Relaxed structures: P-3m1 TiSe2(0001) on P63/mmc Pm(0001)

1 cell of TiSe2(0001) on 1 of Pm(0001), with [2-1-10] along [11-20]; the film is strained by +3.2% and +3.2% in the plane and −1.6% along its normal. The learned potential PET-MAD placed the film on the substrate, for up to three pairs of terminations. DFT then relaxed up to 6 Å on each side of the interface, with the rest of the substrate held and the rest of the film rigid, and the same atoms of each slab alone.

The interface (4 Pm, 4 Se and 2 Ti atoms), relaxed in r2SCAN+rVV10:
10
Lattice="3.6605 0 0 -1.8302 3.1701 0 0 0 33.6" pbc="T T F"
Pm 0.015 2.107 6.834
Pm -1.811 3.161 9.691
Pm -0.015 2.117 12.653
Pm 1.892 1.026 15.597
Se -1.755 3.133 17.726
Ti 1.903 1.021 19.336
Se 0.069 2.08 20.762
Se -1.753 3.137 23.769
Ti 1.903 1.01 25.247
Se 0.079 2.078 26.721

The strained slab of P-3m1 TiSe2(0001) alone (4 Se and 2 Ti atoms), relaxed in r2SCAN+rVV10:
6
Lattice="3.6605 0 0 -1.8302 3.1701 0 0 0 22.4" pbc="T T F"
Se 3.291 0.287 6.672
Ti 1.469 1.353 8.147
Se -0.368 2.399 9.62
Se 3.296 0.287 12.668
Ti 1.461 1.33 14.145
Se -0.363 2.398 15.619
